Relaxed surfaces of In3AlO6 (R-3)

Miller indices refer to the conventional cell with roughly a = 9.0 Å, c = 10.6 Å. A slab's termination, or an adsorbate's site, needn't be the most stable one. Unless it was free, the lattice is the bulk crystal's, which may come from another functional.

A (21-34) slab with F added as an adsorbate (8 Al, 1 F, 24 In and 48 O atoms, net moment 1 μB), relaxed in r2SCAN with the first 40 atoms held:
81
Lattice="6.1859 0 0 0.2903 19.6967 0 0 0 21.0707" pbc="T T F"
O 4.203 9.68 5.926
O 5.589 11.834 5.985
O 1.44 19.214 6.163
O 2.5 2.016 6.316
In 4.453 2.692 6.263
O 5.968 4.11 6.323
O 2.471 6.449 6.286
In 3.472 11.666 6.285
O 6.159 15.84 6.35
In 0.458 6.059 6.376
O 3.522 13.732 6.42
O 0.33 8.247 6.5
Al 5.936 10.086 6.454
In 2.559 8.553 6.578
O 1.639 10.51 6.623
In 5.724 13.834 6.643
Al 2.823 0.091 6.686
O 4.597 0.669 6.676
O 3.571 17.977 6.686
In 1.581 17.176 6.786
In 4.688 16.65 7.775
In 0.055 0.239 7.857
O 3.971 3.844 8.016
O 5.335 6.082 8.035
O 1.152 13.339 7.985
Al 2.989 13.977 8.228
O 2.607 15.839 8.171
In 3.187 5.825 8.255
O 5.751 10.132 8.287
O 2.222 0.371 8.402
In 2.214 2.614 8.396
Al 5.77 4.191 8.385
O 6.398 17.816 8.356
O 3.317 8.054 8.465
O 3.394 12.058 8.454
O 0.076 2.371 8.561
O 1.384 4.723 8.566
O 4.806 14.542 8.578
In 5.523 8.055 8.73
In 1.355 11.3 8.714
In 4.402 10.861 9.861
In 0.207 14.112 9.9
O 4.321 17.487 9.86
O 5.357 0.119 9.953
O 0.957 7.581 9.978
O 2.37 10.068 10.102
O 2.423 14.101 10.105
O 3.205 2.088 10.183
O 5.551 4.318 10.225
Al 6.12 17.912 10.225
In 3.518 19.497 10.172
Al 2.768 8.192 10.338
O 6.208 11.977 10.261
O 3.147 6.292 10.401
In 2.595 16.316 10.367
O 4.614 8.783 10.583
O 0.408 16.092 10.617
O 1.769 18.323 10.582
In 5.377 2.187 10.654
In 1.079 5.513 10.787
In 4.195 5.017 11.77
O 0.81 1.803 11.918
Al 2.591 2.352 11.887
O 2.206 4.162 11.91
In 6.234 8.331 11.926
O 4.132 11.594 11.934
In 3.241 13.612 11.991
O 5.452 13.822 11.985
O 2.24 8.397 12.136
Al 6.034 12.051 12.101
O 5.829 18.149 12.127
O 5.81 6.298 12.218
O 3.426 15.704 12.23
O 2.861 0.499 12.268
In 2.313 10.481 12.291
In 1.21 19.43 12.326
O 4.286 2.954 12.398
In 5.476 16.03 12.509
O 0.195 10.302 12.595
O 1.592 12.452 12.598
F 6.364 15.899 14.252

A (21-34) slab with F added as an adsorbate (8 Al, 1 F, 24 In and 48 O atoms, net moment 0.4 μB), relaxed in r2SCAN with the first 40 atoms held:
81
Lattice="6.1859 0 0 0.2903 19.6967 0 0 0 21.0707" pbc="T T F"
O 4.203 9.68 5.926
O 5.589 11.834 5.985
O 1.44 19.214 6.163
O 2.5 2.016 6.316
In 4.453 2.692 6.263
O 5.968 4.11 6.323
O 2.471 6.449 6.286
In 3.472 11.666 6.285
O 6.159 15.84 6.35
In 0.458 6.059 6.376
O 3.522 13.732 6.42
O 0.33 8.247 6.5
Al 5.936 10.086 6.454
In 2.559 8.553 6.578
O 1.639 10.51 6.623
In 5.724 13.834 6.643
Al 2.823 0.091 6.686
O 4.597 0.669 6.676
O 3.571 17.977 6.686
In 1.581 17.176 6.786
In 4.688 16.65 7.775
In 0.055 0.239 7.857
O 3.971 3.844 8.016
O 5.335 6.082 8.035
O 1.152 13.339 7.985
Al 2.989 13.977 8.228
O 2.607 15.839 8.171
In 3.187 5.825 8.255
O 5.751 10.132 8.287
O 2.222 0.371 8.402
In 2.214 2.614 8.396
Al 5.77 4.191 8.385
O 6.398 17.816 8.356
O 3.317 8.054 8.465
O 3.394 12.058 8.454
O 0.076 2.371 8.561
O 1.384 4.723 8.566
O 4.806 14.542 8.578
In 5.523 8.055 8.73
In 1.355 11.3 8.714
In 4.437 10.888 9.88
In 6.392 14.034 9.896
O 5.364 0.095 9.999
O 0.959 7.562 9.966
O 4.336 17.458 9.968
O 2.375 10.056 10.071
O 2.428 14.114 10.122
O 3.216 2.077 10.188
O 5.553 4.31 10.234
Al 6.154 17.93 10.187
In 3.518 19.494 10.176
Al 2.766 8.217 10.334
O 6.235 11.966 10.334
In 2.547 16.289 10.333
O 3.143 6.289 10.408
O 0.401 16.108 10.507
O 4.615 8.765 10.579
O 1.765 18.33 10.577
In 5.375 2.192 10.653
In 1.085 5.527 10.777
In 4.2 5.044 11.764
O 4.039 11.627 11.838
O 0.785 1.793 11.925
Al 2.572 2.319 11.887
O 2.219 4.139 11.893
In 6.222 8.337 11.934
O 5.383 13.982 11.865
O 2.219 8.426 12.118
In 3.184 13.595 12.052
O 5.826 6.282 12.225
In 2.22 10.541 12.239
In 5.286 16.063 12.196
O 5.907 18.059 12.232
O 2.895 0.483 12.271
O 3.255 15.742 12.303
In 1.244 19.434 12.322
O 4.253 2.973 12.421
Al 5.88 12.106 12.454
O 6.333 10.284 12.609
O 1.526 12.503 12.663
F 5.193 12.509 13.983

A (21-34) slab with F added as an adsorbate (8 Al, 1 F, 24 In and 48 O atoms, net moment 1 μB), relaxed in r2SCAN with the first 40 atoms held:
81
Lattice="6.1859 0 0 0.2903 19.6967 0 0 0 21.0707" pbc="T T F"
O 4.203 9.68 5.926
O 5.589 11.834 5.985
O 1.44 19.214 6.163
O 2.5 2.016 6.316
In 4.453 2.692 6.263
O 5.968 4.11 6.323
O 2.471 6.449 6.286
In 3.472 11.666 6.285
O 6.159 15.84 6.35
In 0.458 6.059 6.376
O 3.522 13.732 6.42
O 0.33 8.247 6.5
Al 5.936 10.086 6.454
In 2.559 8.553 6.578
O 1.639 10.51 6.623
In 5.724 13.834 6.643
Al 2.823 0.091 6.686
O 4.597 0.669 6.676
O 3.571 17.977 6.686
In 1.581 17.176 6.786
In 4.688 16.65 7.775
In 0.055 0.239 7.857
O 3.971 3.844 8.016
O 5.335 6.082 8.035
O 1.152 13.339 7.985
Al 2.989 13.977 8.228
O 2.607 15.839 8.171
In 3.187 5.825 8.255
O 5.751 10.132 8.287
O 2.222 0.371 8.402
In 2.214 2.614 8.396
Al 5.77 4.191 8.385
O 6.398 17.816 8.356
O 3.317 8.054 8.465
O 3.394 12.058 8.454
O 0.076 2.371 8.561
O 1.384 4.723 8.566
O 4.806 14.542 8.578
In 5.523 8.055 8.73
In 1.355 11.3 8.714
O 4.252 17.534 9.795
O 5.302 0.137 9.876
In 4.418 10.874 9.863
In 0.219 14.151 9.884
O 0.964 7.589 9.984
O 2.382 10.082 10.108
O 2.42 14.141 10.144
Al 6.063 17.984 10.133
O 3.163 2.045 10.221
O 5.584 4.255 10.244
In 3.436 19.52 10.161
Al 2.776 8.181 10.341
O 6.219 12.034 10.274
O 3.153 6.272 10.413
In 2.589 16.344 10.359
O 4.62 8.797 10.587
O 0.36 16.156 10.616
In 5.467 2.098 10.712
O 1.673 18.329 10.696
In 1.093 5.483 10.802
In 4.209 4.933 11.762
Al 2.652 2.346 11.934
O 2.194 4.117 11.931
In 6.248 8.322 11.918
O 4.172 11.646 11.926
F 5.45 18.345 11.873
In 3.304 13.649 12.004
O 0.933 1.51 12.082
O 2.257 8.41 12.142
Al 6.085 12.073 12.116
O 5.544 13.872 12.126
O 5.805 6.286 12.198
O 3.569 15.748 12.221
O 2.831 0.422 12.342
In 2.344 10.491 12.283
O 4.377 2.854 12.391
O 0.223 10.319 12.579
O 1.651 12.47 12.628
In 5.625 16.08 12.559
In 1.334 18.962 12.684
O 0.793 17.228 13.625

A (21-34) slab with F added as an adsorbate (8 Al, 1 F, 24 In and 48 O atoms, net moment 1 μB), relaxed in r2SCAN with the first 40 atoms held:
81
Lattice="6.1859 0 0 0.2903 19.6967 0 0 0 21.0707" pbc="T T F"
O 4.203 9.68 5.926
O 5.589 11.834 5.985
O 1.44 19.214 6.163
O 2.5 2.016 6.316
In 4.453 2.692 6.263
O 5.968 4.11 6.323
O 2.471 6.449 6.286
In 3.472 11.666 6.285
O 6.159 15.84 6.35
In 0.458 6.059 6.376
O 3.522 13.732 6.42
O 0.33 8.247 6.5
Al 5.936 10.086 6.454
In 2.559 8.553 6.578
O 1.639 10.51 6.623
In 5.724 13.834 6.643
Al 2.823 0.091 6.686
O 4.597 0.669 6.676
O 3.571 17.977 6.686
In 1.581 17.176 6.786
In 4.688 16.65 7.775
In 0.055 0.239 7.857
O 3.971 3.844 8.016
O 5.335 6.082 8.035
O 1.152 13.339 7.985
Al 2.989 13.977 8.228
O 2.607 15.839 8.171
In 3.187 5.825 8.255
O 5.751 10.132 8.287
O 2.222 0.371 8.402
In 2.214 2.614 8.396
Al 5.77 4.191 8.385
O 6.398 17.816 8.356
O 3.317 8.054 8.465
O 3.394 12.058 8.454
O 0.076 2.371 8.561
O 1.384 4.723 8.566
O 4.806 14.542 8.578
In 5.523 8.055 8.73
In 1.355 11.3 8.714
In 0.235 14.095 9.844
O 0.958 7.599 9.948
In 4.399 10.87 9.859
O 5.384 0.088 10.021
O 4.366 17.434 9.993
O 2.444 14.094 10.103
O 3.225 2.095 10.174
O 5.541 4.363 10.229
Al 2.734 8.156 10.24
O 2.365 10.077 10.155
Al 6.165 17.955 10.186
In 3.534 19.537 10.179
O 6.223 12.006 10.277
In 2.575 16.321 10.323
O 3.14 6.306 10.37
O 0.423 16.072 10.529
O 4.547 8.798 10.563
O 1.78 18.304 10.56
In 5.392 2.232 10.717
In 1.018 5.586 10.863
In 4.121 4.973 11.775
O 0.839 1.797 11.909
Al 2.606 2.375 11.883
O 2.131 4.201 11.891
O 4.189 11.634 11.909
O 1.907 8.176 11.963
In 3.238 13.561 11.973
Al 6.079 12.05 12.116
O 5.49 13.895 12.067
In 5.327 16.072 12.21
O 2.94 0.451 12.251
O 5.658 6.364 12.26
In 5.715 8.42 12.263
O 3.317 15.669 12.275
O 5.964 18.034 12.251
In 1.28 19.466 12.301
O 4.276 2.952 12.406
In 2.374 10.378 12.353
O 0.266 10.312 12.648
O 1.627 12.414 12.631
F 3.858 9.163 13.314

A (21-34) slab (8 Al, 24 In and 48 O atoms), relaxed in r2SCAN with the first 40 atoms held:
80
Lattice="6.1859 0 0 0.2903 19.6967 0 0 0 21.0707" pbc="T T F"
O 4.203 9.68 5.926
O 5.589 11.834 5.985
O 1.44 19.214 6.163
O 2.5 2.016 6.316
In 4.453 2.692 6.263
O 5.968 4.11 6.323
O 2.471 6.449 6.286
In 3.472 11.666 6.285
O 6.159 15.84 6.35
In 0.458 6.059 6.376
O 3.522 13.732 6.42
O 0.33 8.247 6.5
Al 5.936 10.086 6.454
In 2.559 8.553 6.578
O 1.639 10.51 6.623
In 5.724 13.834 6.643
Al 2.823 0.091 6.686
O 4.597 0.669 6.676
O 3.571 17.977 6.686
In 1.581 17.176 6.786
In 4.688 16.65 7.775
In 0.055 0.239 7.857
O 3.971 3.844 8.016
O 5.335 6.082 8.035
O 1.152 13.339 7.985
Al 2.989 13.977 8.228
O 2.607 15.839 8.171
In 3.187 5.825 8.255
O 5.751 10.132 8.287
O 2.222 0.371 8.402
In 2.214 2.614 8.396
Al 5.77 4.191 8.385
O 6.398 17.816 8.356
O 3.317 8.054 8.465
O 3.394 12.058 8.454
O 0.076 2.371 8.561
O 1.384 4.723 8.566
O 4.806 14.542 8.578
In 5.523 8.055 8.73
In 1.355 11.3 8.714
In 0.228 14.096 9.839
In 4.396 10.852 9.858
O 5.384 0.083 10.013
O 0.945 7.61 9.994
O 4.365 17.432 10
O 2.357 10.094 10.117
O 2.434 14.098 10.107
O 3.239 2.083 10.169
O 5.539 4.336 10.214
Al 6.166 17.959 10.184
In 3.535 19.537 10.176
Al 2.761 8.175 10.345
O 6.186 12.021 10.285
In 2.563 16.328 10.314
O 3.143 6.312 10.4
O 0.413 16.069 10.537
O 4.598 8.814 10.585
O 1.778 18.307 10.557
In 5.406 2.216 10.714
In 1.063 5.5 10.798
In 4.17 4.974 11.786
O 0.865 1.786 11.895
Al 2.64 2.362 11.886
O 2.181 4.173 11.884
In 6.211 8.317 11.929
O 4.112 11.643 11.949
In 3.192 13.597 11.994
Al 6.002 12.067 12.12
O 5.422 13.904 12.075
O 5.776 6.312 12.221
O 2.23 8.419 12.152
In 5.296 16.091 12.2
O 2.959 0.438 12.257
In 2.28 10.484 12.288
O 3.284 15.702 12.283
O 5.967 18.041 12.254
In 1.295 19.462 12.309
O 4.314 2.936 12.409
O 0.163 10.318 12.585
O 1.55 12.47 12.65

A (21-34) slab (12 Al, 36 In and 72 O atoms), relaxed in r2SCAN+rVV10:
120
Lattice="6.1705 0 0 0.2948 19.65 0 0 0 24.9219" pbc="T T F"
O 4.198 9.669 7.218
O 5.57 11.821 7.28
O 1.425 19.168 7.343
O 2.476 2.074 7.536
In 4.437 2.709 7.475
O 2.466 6.445 7.524
O 5.944 4.152 7.553
In 0.438 6.1 7.574
In 3.447 11.662 7.587
O 6.121 15.807 7.578
Al 5.924 10.101 7.75
O 3.494 13.71 7.712
O 4.558 0.683 7.814
O 0.327 8.231 7.775
Al 2.793 0.092 7.861
In 2.561 8.561 7.862
O 1.63 10.485 7.928
O 3.552 17.95 7.896
In 5.711 13.81 7.958
In 1.576 17.106 8.011
In 0.008 0.193 9.003
In 4.655 16.612 9.007
O 3.985 3.817 9.281
O 5.371 6.055 9.305
O 1.141 13.309 9.299
In 3.219 5.806 9.442
O 2.576 15.805 9.4
Al 2.964 13.965 9.535
O 2.185 0.422 9.579
In 2.22 2.594 9.635
Al 5.785 4.192 9.583
O 5.746 10.1 9.579
O 6.411 17.774 9.584
O 0.069 2.37 9.701
O 3.338 7.995 9.724
O 3.376 12.023 9.749
O 1.426 4.686 9.84
O 4.788 14.523 9.843
In 5.552 8.04 9.997
In 1.361 11.289 10.066
O 4.243 17.479 11.037
O 5.247 0.111 11.065
In 4.414 10.852 11.146
O 0.991 7.533 11.246
In 6.367 14.089 11.171
In 3.421 19.479 11.333
O 2.368 9.996 11.425
O 2.421 14.131 11.416
Al 6.045 17.914 11.417
O 3.149 2.13 11.527
O 5.591 4.254 11.46
O 3.212 6.222 11.624
Al 2.8 8.141 11.581
O 6.22 11.952 11.61
In 2.524 16.334 11.56
In 5.364 2.109 11.725
O 0.373 16.116 11.807
In 1.179 5.432 11.936
O 4.632 8.722 11.858
O 1.685 18.359 11.864
In 4.255 4.962 12.986
O 0.802 1.672 13.063
O 4.043 11.685 13.058
O 5.355 13.928 13.115
In 6.239 8.284 13.196
Al 2.634 2.253 13.341
O 2.221 4.172 13.298
O 5.679 18.091 13.312
O 2.284 8.264 13.395
In 3.204 13.709 13.362
O 3.065 0.398 13.497
O 6.013 6.14 13.462
Al 5.854 12.13 13.505
O 3.308 15.913 13.505
In 2.307 10.565 13.589
O 4.442 2.86 13.676
In 5.532 15.955 13.75
In 1.314 19.192 13.776
O 0.186 10.283 13.857
O 1.485 12.565 13.885
In 6.052 2.354 14.925
In 4.367 18.755 14.855
O 4.008 5.708 15.082
O 0.941 15.521 15.079
O 2.096 2.399 15.198
O 5.364 8.023 15.221
O 2.352 18.021 15.173
O 5.858 0.294 15.343
Al 5.819 6.202 15.339
In 3.214 7.8 15.287
O 3.248 9.972 15.343
O 5.488 12.27 15.338
Al 2.764 16.078 15.387
In 2.214 4.588 15.48
O 3.153 14.239 15.522
O 6.233 4.339 15.617
O 1.449 6.577 15.641
O 4.587 16.734 15.623
In 5.426 10.2 15.919
In 1.073 13.431 15.915
In 4.152 12.938 16.911
O 2.177 12.094 17.026
In 6.188 16.234 16.964
O 4.098 19.559 16.993
In 2.873 1.833 17.06
O 5.107 2.163 17.146
O 0.876 9.711 17.108
Al 2.64 10.302 17.061
Al 5.68 0.293 17.172
O 2.234 16.334 17.209
In 4.996 4.294 17.348
O 5.778 14.236 17.344
In 2.281 18.382 17.335
O 2.968 3.949 17.398
O 5.66 6.242 17.369
In 0.997 7.685 17.447
O 2.958 8.32 17.386
O 4.303 10.876 17.579
O 6.329 18.222 17.642
O 1.235 0.724 17.704

A (12-32) slab (10 Al, 30 In and 60 O atoms), relaxed in r2SCAN+rVV10:
100
Lattice="8.6216 0 0 -0.211 10.7703 0 0 0 26.7116" pbc="T T F"
O -0.002 3.906 7.576
O 5.366 6.512 7.645
O 7.866 9.426 7.628
O 5.028 1.238 7.79
In 1.149 5.543 7.844
In 6.798 0.273 7.861
O 2.366 0.836 8.024
O 2.772 6.604 8.005
In 6.597 7.868 8.323
In 1.328 2.504 8.407
Al 4.226 5.476 8.479
Al 3.695 10.691 8.498
O 2.782 4.054 8.695
O 5.441 4.14 8.656
O 2.668 9.269 8.716
O 5.284 9.6 8.696
O 8.195 6.411 8.946
In 0.803 10.153 8.94
O 8.289 1.153 8.978
In 7.374 4.372 9.347
In 4.848 2.48 9.649
In 2.587 7.634 9.97
O 4.221 0.52 10.209
O 0.612 3.242 10.316
O 3.933 5.87 10.255
O 0.603 8.576 10.371
O 6.587 7.935 10.513
O 6.715 2.696 10.661
Al 8.232 7.028 10.798
Al 8.297 1.662 10.889
In 2.349 4.377 10.87
In 5.422 9.728 10.857
O 1.24 0.591 10.994
O 1.285 6.19 11.081
O 7.16 5.494 11.207
O 7.346 0.053 11.409
O 3.75 2.897 11.471
O 3.874 8.347 11.499
In 5.306 6.622 11.637
In 3.11 0.813 11.964
In 0.274 9.682 12.195
In 6.844 3.869 12.561
O 8.315 7.615 12.644
O 8.213 2.15 12.743
O 4.678 10.433 12.818
O 4.974 4.956 12.948
O 2.255 4.371 13.071
O 2.154 9.89 13.18
In 1.151 6.183 13.3
In 6.626 0.702 13.412
Al 3.889 3.442 13.356
Al 3.783 8.828 13.356
O 5.412 7.766 13.532
O 5.522 2.514 13.641
O 2.803 1.929 13.764
O 2.889 7.222 13.894
O 8.186 4.735 13.969
O 7.873 10.04 14.067
In 0.933 3.016 14.15
In 7.293 7.973 14.517
In 4.668 6.072 14.748
In 2.472 0.263 15.074
O 4.028 3.988 15.241
O 3.693 9.308 15.212
O 0.431 6.832 15.303
O 0.617 1.39 15.505
O 6.493 0.695 15.631
O 6.537 6.294 15.718
In 5.428 2.508 15.842
Al 8.103 5.223 15.823
In 2.145 7.927 15.854
Al 7.956 10.627 15.913
O 1.062 4.189 16.05
O 0.979 9.72 16.199
O 6.964 9.079 16.341
O 7.166 3.643 16.396
O 3.845 1.015 16.457
O 3.557 6.365 16.503
In 4.98 10.021 16.742
In 2.929 4.405 17.063
In 0.403 2.513 17.365
O 8.11 5.732 17.734
O 8.205 0.474 17.765
In 6.763 7.503 17.772
O 4.996 2.831 18.016
O 2.283 8.055 18.016
O 4.899 8.387 17.996
O 2.336 2.745 18.055
Al 3.551 1.409 18.233
Al 3.871 6.964 18.214
In 6.45 4.381 18.305
In 0.969 9.787 18.389
O 5.006 0.281 18.707
O 5.412 6.049 18.687
In 6.629 1.342 18.868
O 2.749 5.647 18.921
In 0.979 6.612 18.851
O 2.412 0.373 19.067
O 7.78 2.979 19.136
O 8.322 8.229 19.083

A (10-11) slab (8 Al, 24 In and 48 O atoms), relaxed in r2SCAN+rVV10 with the first 34 atoms held:
80
Lattice="8.6216 0 0 0 8.83 0 0 0 26.6738" pbc="T T F"
O 7.169 2.778 11.336
O 1.073 3.438 11.317
O 2.858 7.193 11.336
O 5.384 7.853 11.317
In 0.298 1.366 11.363
In 4.609 5.781 11.363
Al 3.783 0 11.787
Al 8.094 4.415 11.787
O 4.708 1.637 12.238
In 2.958 3.049 12.212
O 0.397 6.052 12.238
In 7.269 7.464 12.212
O 2.183 0.977 12.258
O 6.494 5.392 12.258
O 7.874 0.574 13.052
O 3.563 4.989 13.052
In 6.444 2.171 13.337
In 2.133 6.586 13.337
O 8.018 3.755 13.603
O 3.707 8.17 13.603
O 2.616 2.916 14.343
O 6.927 7.331 14.343
In 2.311 0.806 14.497
In 6.621 5.221 14.497
O 5.328 3.49 14.596
O 1.017 7.905 14.596
Al 7.989 0 14.871
Al 3.678 4.415 14.871
O 6.339 0.925 15.145
O 2.028 5.34 15.145
In 0.734 3.609 15.245
In 5.045 8.024 15.245
O 0.429 1.499 15.398
O 4.739 5.914 15.398
O 0.283 5.005 7.304
In 1.811 6.477 7.345
O 3.361 7.973 7.418
O 6.962 7.357 8.104
O 2.824 2.925 8.217
O 5.592 3.645 8.347
In 6.898 5.306 8.325
In 2.407 0.838 8.41
O 0.928 7.978 8.426
Al 3.951 4.288 8.868
In 5.051 7.982 8.907
Al 7.932 8.725 8.86
O 6.414 0.801 8.963
In 0.955 3.671 8.962
O 2.387 5.35 9.038
O 0.463 1.562 9.095
O 4.894 5.91 9.211
O 3.794 0.625 9.948
O 8.2 5.063 9.981
In 5.527 2.221 10.122
In 1.127 6.649 10.298
O 4.1 3.784 10.593
O 8.335 8.262 10.589
O 7.962 5.007 16.034
O 3.773 0.717 16.083
In 5.224 2.336 16.388
In 1.066 6.674 16.542
O 3.719 3.791 16.656
O 8.107 8.216 16.687
O 2.892 7.296 17.368
In 0.103 1.268 17.557
O 0.689 3.368 17.551
O 6.894 2.65 17.718
Al 7.793 4.464 17.74
In 4.238 5.67 17.744
Al 3.481 0.115 17.787
O 5.261 8.215 18.02
O 6.257 5.362 18.218
O 1.995 1.018 18.286
O 0.164 5.915 18.328
In 2.604 3.109 18.447
In 7.181 7.247 18.378
O 4.28 1.716 18.555
In 6.064 1.196 19.128
O 3.301 4.751 19.318
O 7.772 0.249 19.367

A (21-34) slab (18 Al, 54 In and 108 O atoms), relaxed in r2SCAN+rVV10 with the first 60 atoms held:
180
Lattice="6.1705 0 0 0.2948 19.65 0 0 0 30.7298" pbc="T T F"
In 4.248 4.985 12.978
O 4.062 11.655 13.018
In 6.203 8.245 13.086
O 5.385 13.914 13.116
O 0.826 1.669 13.152
O 2.224 4.151 13.302
O 2.265 8.309 13.344
In 3.243 13.676 13.299
Al 2.643 2.268 13.429
Al 5.876 12.093 13.429
O 5.692 18.063 13.372
O 6.059 6.124 13.486
O 3.315 15.877 13.513
O 3.062 0.385 13.556
In 2.338 10.511 13.558
O 4.46 2.867 13.706
O 0.196 10.273 13.741
O 1.519 12.532 13.84
In 5.549 15.942 13.772
In 1.333 19.202 13.88
In 4.396 18.778 14.914
In 6.055 2.388 15.022
O 3.914 5.798 14.954
O 5.237 8.057 15.052
O 0.973 15.462 15.088
In 3.095 7.819 15.235
O 2.372 17.944 15.238
O 2.118 2.452 15.28
O 5.545 12.206 15.308
O 5.912 0.267 15.422
Al 5.728 6.236 15.365
O 3.168 10.02 15.449
Al 2.79 16.061 15.365
In 2.191 4.654 15.494
O 3.209 14.178 15.492
O 4.608 16.66 15.642
O 6.219 4.416 15.677
In 5.401 10.085 15.708
O 1.372 6.675 15.776
In 1.185 13.345 15.816
In 4.248 12.921 16.85
O 4.062 19.591 16.89
O 5.09 2.199 16.988
O 0.826 9.605 17.024
In 6.203 16.181 16.958
In 2.948 1.962 17.171
O 5.397 6.348 17.244
O 2.224 12.087 17.174
O 2.265 16.245 17.216
Al 5.581 0.379 17.301
Al 2.643 10.204 17.301
O 3.021 4.163 17.385
O 3.062 8.321 17.428
O 6.059 14.06 17.358
In 2.338 18.446 17.43
In 5.254 4.228 17.644
O 4.46 10.803 17.578
O 6.367 18.209 17.613
O 1.225 0.818 17.712
In 1.038 7.488 17.752
O 4.193 9.675 7.182
O 5.563 11.835 7.259
O 1.413 19.179 7.389
In 4.419 2.693 7.488
O 2.459 6.429 7.492
In 3.442 11.674 7.55
O 2.462 2.059 7.575
O 5.941 4.116 7.559
In 0.438 6.062 7.564
O 6.114 15.832 7.596
O 0.316 8.216 7.749
Al 5.92 10.106 7.707
O 3.49 13.725 7.691
In 2.551 8.552 7.811
Al 2.786 0.093 7.904
O 4.554 0.679 7.864
O 1.625 10.482 7.874
In 5.7 13.831 7.941
O 3.548 17.953 7.909
In 1.57 17.123 8.038
In 4.657 16.64 9.039
In 0.005 0.203 9.06
O 3.982 3.804 9.296
O 5.361 6.039 9.282
O 1.14 13.324 9.27
In 3.21 5.789 9.42
O 2.574 15.817 9.417
O 5.748 10.1 9.535
Al 2.961 13.982 9.515
O 2.191 0.406 9.627
Al 5.781 4.168 9.6
O 6.418 17.78 9.633
In 2.231 2.574 9.691
O 3.322 7.983 9.67
O 3.369 12.029 9.71
O 0.079 2.36 9.76
O 1.42 4.68 9.836
O 4.784 14.526 9.835
In 5.546 8.032 9.925
In 1.355 11.299 10.018
O 5.252 0.112 11.13
In 4.409 10.845 11.081
In 6.374 14.107 11.148
O 4.246 17.485 11.073
O 0.975 7.524 11.202
O 2.362 9.998 11.368
O 2.423 14.123 11.397
In 3.418 19.491 11.402
O 5.583 4.261 11.468
Al 2.783 8.138 11.515
Al 6.052 17.929 11.475
O 3.155 2.119 11.58
O 3.197 6.234 11.602
O 6.21 11.965 11.555
In 2.524 16.35 11.581
In 5.385 2.106 11.812
O 4.607 8.723 11.782
O 0.379 16.11 11.826
In 1.185 5.397 11.941
O 1.688 18.36 11.939
In 4.101 7.075 18.789
O 3.893 13.763 18.791
O 0.679 3.75 18.948
In 6.072 10.367 18.918
O 5.202 16.012 18.903
O 2.089 6.239 19.127
O 2.131 10.353 19.15
In 3.057 15.772 19.148
O 5.247 0.508 19.174
Al 2.503 4.335 19.215
O 5.873 8.211 19.262
In 2.163 12.632 19.328
Al 5.699 14.194 19.255
O 3.158 17.999 19.333
O 2.924 2.474 19.362
O 4.311 4.949 19.528
In 0.877 1.627 19.648
O 6.205 12.361 19.6
In 5.377 18.015 19.582
O 1.334 14.638 19.656
In 3.931 1.174 20.712
In 5.911 4.44 20.805
O 3.866 7.793 20.893
O 0.797 17.596 20.895
O 1.917 0.443 21.02
In 3.055 9.898 21.039
O 5.207 10.113 20.969
O 1.964 4.489 21.06
Al 5.675 8.305 21.13
O 3.095 12.066 21.102
O 5.333 14.342 21.097
O 5.708 2.373 21.195
Al 2.62 18.141 21.215
In 2.076 6.683 21.31
O 3.007 16.306 21.313
O 6.096 6.434 21.447
O 1.304 8.669 21.434
O 4.441 18.798 21.459
In 5.281 12.27 21.669
In 0.924 15.482 21.691
In 4.011 14.999 22.692
Al 2.5 12.38 22.826
O 2.033 14.169 22.821
In 6.052 18.291 22.789
O 3.661 1.99 22.856
In 2.735 3.921 22.919
O 0.732 11.794 22.866
Al 5.537 2.366 23.022
O 4.97 4.257 22.98
O 2.091 18.398 23.038
O 5.637 16.291 23.134
In 1.844 0.799 23.18
O 2.827 6.043 23.238
In 4.848 6.41 23.166
O 5.516 8.356 23.17
In 0.867 9.78 23.241
O 2.824 10.413 23.155
O 4.167 12.944 23.341
O 5.893 0.638 23.471
O 1.093 2.798 23.548
